Relaxed crystal structures

Li2CdI4 (Pnma), relaxed in r2SCAN+rVV10:
{"group": "Pnma", "cell": {"a": 14.826, "b": 8.589, "c": 7.193}, "sites": [["Li", "4a", 0, 0, 0], ["Li", "4c", 0.236, 0.25, 0.4981], ["Cd", "4c", 0.414, 0.25, 0.0844], ["I", "4c", 0.4123, 0.25, 0.7009], ["I", "4c", 0.5846, 0.25, 0.2556], ["I", "8d", 0.3315, 0.9938, 0.2567]]}
